Relaxed structures: P42/nmc Zn3P2(001) on Fd-3m Si(100)

1 cell of Zn3P2(001) on 4 of Si(100), with [100] along [011]; the film is strained by −4.0% and −4.0% in the plane and +3.9% along its normal. The learned potential PET-MAD placed the film on the substrate, for up to three pairs of terminations. DFT then relaxed up to 6 Å on each side of the interface, with the rest of the substrate held and the rest of the film rigid, and the same atoms of each slab alone.

The interface (8 H, 32 P, 68 Si and 48 Zn atoms), relaxed in r2SCAN+rVV10:
156
Lattice="7.6806 0 0 0 7.6806 0 0 0 60.48" pbc="T T F"
H 1.923 1.66 6.513
H 5.763 1.66 6.513
H 1.923 5.5 6.513
H 5.763 5.5 6.513
H 1.915 3.691 7.663
H 5.755 3.691 7.663
H 1.915 7.531 7.663
H 5.755 7.531 7.663
Si 1.92 2.223 7.887
Si 5.76 2.223 7.887
Si 1.92 6.063 7.887
Si 5.76 6.063 7.887
Si 3.839 1.895 9.178
Si 7.679 1.895 9.178
Si 3.839 5.736 9.178
Si 7.679 5.736 9.178
Si 0 3.818 10.535
Si 3.841 3.818 10.535
Si 0 7.658 10.535
Si 3.841 7.658 10.535
Si 1.92 0.002 11.891
Si 5.76 0.002 11.891
Si 1.92 3.842 11.891
Si 5.76 3.842 11.891
Si 1.92 1.92 13.245
Si 5.76 1.92 13.245
Si 1.92 5.76 13.245
Si 5.76 5.76 13.245
Si 0 1.92 14.603
Si 3.84 1.92 14.603
Si 0 5.76 14.603
Si 3.84 5.76 14.603
Si 0 0 15.961
Si 3.84 0 15.961
Si 0 3.84 15.961
Si 3.84 3.84 15.961
Si 1.92 0 17.319
Si 5.76 0 17.319
Si 1.92 3.84 17.319
Si 5.76 3.84 17.319
Si 1.92 1.92 18.676
Si 5.76 1.92 18.676
Si 1.92 5.76 18.676
Si 5.76 5.76 18.676
Si 0 1.92 20.034
Si 3.84 1.92 20.034
Si 0 5.76 20.034
Si 3.84 5.76 20.034
Si 0 0 21.392
Si 3.84 0 21.392
Si 0 3.84 21.392
Si 3.84 3.84 21.392
Si 1.92 0 22.75
Si 5.76 0 22.75
Si 1.92 3.84 22.75
Si 5.76 3.84 22.75
Si 1.92 1.92 24.107
Si 5.76 1.92 24.107
Si 1.92 5.76 24.107
Si 5.76 5.76 24.107
Si 0.002 1.919 25.446
Si 0.002 5.759 25.439
Si 3.837 1.919 25.507
Si 3.837 5.76 25.501
Si 0.002 3.844 26.781
Si 0.004 7.674 26.782
Si 3.834 3.844 26.891
Si 3.832 7.675 26.892
Si 1.848 3.843 28.212
Si 5.826 3.842 28.192
Si 1.847 7.675 28.217
Si 5.825 7.673 28.189
Si 5.922 1.915 29.524
Si 1.769 1.921 29.557
Si 1.785 5.756 29.581
Si 5.906 5.759 29.55
P 3.855 1.918 30.47
P 3.855 5.757 30.519
Zn 3.877 0.014 31.779
Zn 3.895 3.82 31.781
Zn 1.454 1.93 31.913
Zn 6.372 1.904 31.85
Zn 6.399 5.755 31.888
Zn 1.427 5.756 31.953
P 5.872 0 33.216
P 5.903 3.818 33.21
P 1.906 0.014 33.258
P 1.937 3.833 33.268
Zn 3.936 4.08 34.596
Zn 3.891 7.431 34.593
Zn 0.059 4.039 34.653
Zn 0.037 7.47 34.65
Zn 2.006 1.924 34.921
Zn 5.805 1.904 34.876
P 0.055 1.914 36.145
P 3.916 1.915 36.208
P 0.059 5.756 36.181
P 3.901 5.757 36.244
Zn 1.946 5.735 37.435
Zn 5.857 5.779 37.438
Zn 0.115 0.23 37.744
Zn 0.018 3.599 37.741
Zn 3.937 0.222 37.86
Zn 3.875 3.609 37.858
P 5.906 0.002 39.125
P 1.908 3.83 39.122
P 5.824 3.917 39.129
P 1.989 7.593 39.134
Zn 2.215 1.881 40.396
Zn 5.601 1.953 40.395
Zn 2.225 5.703 40.514
Zn 5.591 5.807 40.512
Zn 0.05 3.878 40.817
Zn 0.086 7.645 40.82
P 0.067 1.922 42.008
P 3.908 1.922 41.998
P 0.066 5.761 42.132
P 3.909 5.76 42.12
Zn 3.885 0.036 43.307
Zn 3.926 3.804 43.311
Zn 6.061 1.865 43.611
Zn 1.748 1.969 43.616
Zn 6.053 5.718 43.732
Zn 1.761 5.789 43.732
P 1.979 0.078 44.996
P 2.064 3.841 45.008
P 5.829 3.751 44.999
P 5.746 7.671 45.002
Zn 0.096 4.058 46.273
Zn 0.03 7.444 46.265
Zn 3.954 4.069 46.39
Zn 3.856 7.437 46.38
Zn 2.021 1.931 46.695
Zn 5.79 1.887 46.693
P 0.064 1.913 47.885
P 0.06 5.755 47.872
P 3.906 1.913 48.005
P 3.901 5.757 47.991
Zn 1.938 5.754 49.179
Zn 5.865 5.768 49.179
Zn 0.101 0.227 49.528
Zn 3.928 0.199 49.545
Zn 0.033 3.606 49.523
Zn 3.884 3.633 49.544
P 1.989 3.877 50.866
P 5.765 3.893 50.877
P 2.05 7.619 50.881
P 5.822 7.632 50.872
Zn 1.627 1.904 52.005
Zn 6.193 1.929 52.007
Zn 1.701 5.756 52.216
Zn 6.114 5.753 52.216
Zn 0.079 3.867 52.791
Zn 0.045 7.644 52.789
P 0.078 1.915 53.881
P 0.075 5.755 54.024

The strained slab of P42/nmc Zn3P2(001) alone (32 P and 48 Zn atoms), relaxed in r2SCAN+rVV10:
80
Lattice="7.6806 0 0 0 7.6806 0 0 0 38.4" pbc="T T F"
P 3.877 2.104 7.243
P 3.891 5.507 7.359
Zn 3.874 7.655 7.685
Zn 3.888 3.757 8.864
Zn 2.286 1.807 9.061
Zn 5.479 1.793 9.05
Zn 2.369 5.799 9.219
Zn 5.427 5.786 9.206
P 1.899 0.002 10.406
P 1.934 3.776 10.386
P 5.886 3.759 10.358
P 5.834 7.671 10.412
Zn 0.059 4.04 11.748
Zn 3.865 7.411 11.691
Zn 0.03 7.452 11.722
Zn 3.923 4.02 11.784
Zn 2.014 1.908 12.088
Zn 5.794 1.895 12.081
P 0.063 1.917 13.289
P 0.056 5.753 13.294
P 3.905 1.906 13.377
P 3.898 5.754 13.381
Zn 1.943 5.731 14.572
Zn 5.854 5.775 14.575
Zn 0.112 0.227 14.88
Zn 0.016 3.596 14.878
Zn 3.934 0.219 14.997
Zn 3.872 3.605 14.995
P 1.905 3.826 16.259
P 5.821 3.914 16.266
P 1.986 7.59 16.271
P 5.903 7.679 16.262
Zn 2.212 1.877 17.533
Zn 5.598 1.95 17.532
Zn 5.588 5.803 17.649
Zn 2.222 5.7 17.651
Zn 0.047 3.875 17.954
Zn 0.083 7.642 17.957
P 0.065 1.919 19.145
P 3.905 1.919 19.135
P 0.063 5.758 19.268
P 3.906 5.757 19.257
Zn 3.882 0.033 20.444
Zn 3.923 3.801 20.448
Zn 6.058 1.861 20.748
Zn 1.746 1.966 20.753
Zn 6.05 5.714 20.869
Zn 1.758 5.786 20.869
P 1.976 0.074 22.133
P 5.826 3.748 22.137
P 2.061 3.838 22.145
P 5.743 7.667 22.139
Zn 0.093 4.054 23.41
Zn 0.028 7.441 23.402
Zn 3.951 4.066 23.527
Zn 3.853 7.433 23.517
Zn 2.018 1.928 23.832
Zn 5.787 1.884 23.83
P 0.061 1.91 25.022
P 0.057 5.751 25.009
P 3.903 1.91 25.142
P 3.898 5.754 25.128
Zn 1.936 5.75 26.316
Zn 5.862 5.764 26.316
Zn 0.098 0.224 26.665
Zn 3.925 0.195 26.681
Zn 0.03 3.602 26.66
Zn 3.881 3.629 26.681
P 1.986 3.874 28.003
P 5.762 3.89 28.014
P 2.047 7.615 28.018
P 5.819 7.628 28.009
Zn 1.624 1.9 29.142
Zn 6.19 1.925 29.144
Zn 6.112 5.749 29.353
Zn 1.698 5.753 29.353
Zn 0.076 3.864 29.928
Zn 0.042 7.64 29.926
P 0.075 1.911 31.018
P 0.072 5.752 31.161

The interface (8 H, 32 P, 68 Si and 48 Zn atoms), relaxed in r2SCAN+rVV10:
156
Lattice="7.6806 0 0 0 7.6806 0 0 0 61.44" pbc="T T F"
H 1.923 1.66 6.514
H 5.763 1.66 6.514
H 1.923 5.5 6.514
H 5.763 5.5 6.514
H 1.915 3.691 7.663
H 5.755 3.691 7.663
H 1.915 7.531 7.663
H 5.755 7.531 7.663
Si 1.92 2.223 7.887
Si 5.76 2.223 7.887
Si 1.92 6.063 7.887
Si 5.76 6.063 7.887
Si 3.839 1.895 9.178
Si 7.679 1.895 9.178
Si 3.839 5.736 9.178
Si 7.679 5.736 9.178
Si 0 3.818 10.535
Si 3.841 3.818 10.535
Si 0 7.658 10.535
Si 3.841 7.658 10.535
Si 1.92 0.002 11.891
Si 5.76 0.002 11.891
Si 1.92 3.842 11.891
Si 5.76 3.842 11.891
Si 1.92 1.92 13.246
Si 5.76 1.92 13.246
Si 1.92 5.76 13.246
Si 5.76 5.76 13.246
Si 0 1.92 14.603
Si 3.84 1.92 14.603
Si 0 5.76 14.603
Si 3.84 5.76 14.603
Si 0 0 15.961
Si 3.84 0 15.961
Si 0 3.84 15.961
Si 3.84 3.84 15.961
Si 1.92 0 17.319
Si 5.76 0 17.319
Si 1.92 3.84 17.319
Si 5.76 3.84 17.319
Si 1.92 1.92 18.677
Si 5.76 1.92 18.677
Si 1.92 5.76 18.677
Si 5.76 5.76 18.677
Si 0 1.92 20.034
Si 3.84 1.92 20.034
Si 0 5.76 20.034
Si 3.84 5.76 20.034
Si 0 0 21.392
Si 3.84 0 21.392
Si 0 3.84 21.392
Si 3.84 3.84 21.392
Si 1.92 0 22.75
Si 5.76 0 22.75
Si 1.92 3.84 22.75
Si 5.76 3.84 22.75
Si 1.92 1.92 24.108
Si 5.76 1.92 24.108
Si 1.92 5.76 24.108
Si 5.76 5.76 24.108
Si 0.018 1.923 25.405
Si 0.019 5.763 25.399
Si 3.798 1.922 25.56
Si 3.799 5.763 25.559
Si 0.056 3.847 26.706
Si 0.058 7.679 26.706
Si 3.722 0.002 26.986
Si 3.722 3.844 26.986
Si 5.84 3.86 28.021
Si 5.842 7.672 28.018
Si 1.71 3.849 28.382
Si 1.711 7.679 28.384
Si 6.31 1.925 29.253
Si 6.319 5.767 29.289
Si 1.085 1.925 29.694
Si 1.06 5.764 29.694
P 4.4 1.932 30.494
P 4.549 5.781 30.686
Zn 4.206 3.806 31.74
Zn 4.202 0.07 31.761
Zn 6.39 1.941 31.927
Zn 1.871 1.924 31.955
Zn 1.815 5.761 31.976
Zn 6.21 5.78 32.361
P 2.394 0.003 33.319
P 2.423 3.842 33.318
P 6.455 0.125 33.399
P 6.487 3.758 33.396
Zn 4.438 4.048 34.626
Zn 4.41 7.499 34.631
Zn 0.616 4.07 34.821
Zn 0.576 7.489 34.827
Zn 2.482 1.925 34.952
Zn 6.381 1.947 35.144
P 4.445 5.773 36.23
P 4.391 1.933 36.261
P 0.644 1.935 36.376
P 0.607 5.776 36.37
Zn 2.563 5.798 37.564
Zn 6.332 5.754 37.561
Zn 4.501 0.249 37.87
Zn 4.404 3.619 37.867
Zn 0.642 0.241 37.986
Zn 0.58 3.628 37.984
P 6.294 3.849 39.248
P 2.611 0.021 39.251
P 2.529 3.936 39.255
P 6.375 7.612 39.26
Zn 6.601 1.9 40.522
Zn 2.307 1.973 40.521
Zn 6.611 5.722 40.64
Zn 2.296 5.826 40.638
Zn 4.436 3.898 40.943
Zn 4.472 7.664 40.946
P 0.613 1.941 42.124
P 4.453 1.941 42.134
P 0.614 5.779 42.246
P 4.452 5.78 42.258
Zn 0.591 0.055 43.433
Zn 0.632 3.823 43.437
Zn 2.766 1.884 43.737
Zn 6.134 1.989 43.742
Zn 2.758 5.737 43.858
Zn 6.147 5.809 43.858
P 2.452 0.009 45.128
P 6.365 0.097 45.122
P 2.534 3.77 45.126
P 6.45 3.86 45.134
Zn 4.482 4.077 46.399
Zn 4.416 7.463 46.391
Zn 0.659 4.088 46.516
Zn 0.562 7.456 46.506
Zn 2.495 1.907 46.819
Zn 6.407 1.951 46.821
P 4.45 1.932 48.011
P 4.446 5.774 47.998
P 0.612 1.932 48.131
P 0.607 5.776 48.117
Zn 2.558 5.741 49.279
Zn 6.336 5.717 49.282
Zn 4.521 0.218 49.589
Zn 0.663 0.186 49.709
Zn 4.412 3.578 49.688
Zn 0.571 3.65 49.739
P 2.535 3.907 51.038
P 6.28 3.933 51.04
P 2.669 7.625 50.951
P 6.363 7.605 50.959
Zn 6.725 1.912 51.942
Zn 2.18 1.879 51.977
Zn 2.24 5.82 52.247
Zn 6.789 5.797 52.277
P 0.592 1.826 53.704
P 0.714 5.895 54.005
Zn 0.504 3.825 54.411
Zn 0.251 0.102 54.993

The strained slab of P42/nmc Zn3P2(001) alone (32 P and 48 Zn atoms), relaxed in r2SCAN+rVV10:
80
Lattice="7.6806 0 0 0 7.6806 0 0 0 40.32" pbc="T T F"
Zn 4.261 3.947 7.614
Zn 4.279 7.628 7.625
P 4.482 1.951 8.316
P 4.276 5.783 8.688
Zn 2.884 1.947 10.057
Zn 5.996 1.963 10.101
Zn 5.894 5.781 10.405
Zn 2.747 5.781 10.471
P 2.354 0.132 11.348
P 6.327 0.098 11.363
P 2.419 3.754 11.373
P 6.395 3.808 11.366
Zn 4.399 4.038 12.64
Zn 4.334 7.525 12.627
Zn 0.5 7.481 12.738
Zn 0.566 4.071 12.76
Zn 2.403 1.918 13.117
Zn 6.291 1.939 13.107
P 4.366 5.789 14.224
P 4.351 1.946 14.287
P 0.504 1.946 14.383
P 0.526 5.79 14.357
Zn 6.251 5.767 15.548
Zn 2.482 5.811 15.551
Zn 4.421 0.263 15.857
Zn 4.324 3.632 15.854
Zn 0.562 0.255 15.973
Zn 0.5 3.641 15.971
P 2.53 0.035 17.238
P 2.449 3.95 17.242
P 6.214 3.862 17.235
P 6.295 7.626 17.247
Zn 6.521 1.914 18.509
Zn 2.226 1.986 18.508
Zn 6.53 5.736 18.627
Zn 2.216 5.839 18.625
Zn 4.355 3.911 18.93
Zn 4.392 7.678 18.933
P 0.533 1.955 20.111
P 4.373 1.955 20.121
P 0.534 5.793 20.233
P 4.372 5.794 20.245
Zn 0.51 0.069 21.42
Zn 0.551 3.837 21.424
Zn 2.686 1.897 21.724
Zn 6.054 2.002 21.729
Zn 2.678 5.75 21.845
Zn 6.066 5.822 21.845
P 2.371 0.022 23.115
P 6.284 0.111 23.109
P 2.454 3.784 23.113
P 6.37 3.874 23.121
Zn 4.401 4.09 24.386
Zn 4.336 7.477 24.378
Zn 0.579 4.102 24.503
Zn 0.481 7.469 24.493
Zn 2.414 1.92 24.806
Zn 6.327 1.964 24.808
P 4.37 1.946 25.998
P 4.366 5.787 25.985
P 0.531 1.946 26.118
P 0.526 5.79 26.104
Zn 6.256 5.73 27.269
Zn 2.478 5.754 27.266
Zn 4.441 0.231 27.576
Zn 0.583 0.2 27.696
Zn 4.332 3.592 27.675
Zn 0.49 3.664 27.726
P 2.588 7.639 28.938
P 6.282 7.618 28.946
P 2.454 3.92 29.025
P 6.2 3.947 29.027
Zn 6.645 1.926 29.929
Zn 2.099 1.892 29.964
Zn 2.16 5.834 30.234
Zn 6.709 5.811 30.264
P 0.512 1.839 31.691
P 0.633 5.909 31.992
Zn 0.424 3.838 32.398
Zn 0.171 0.115 32.98
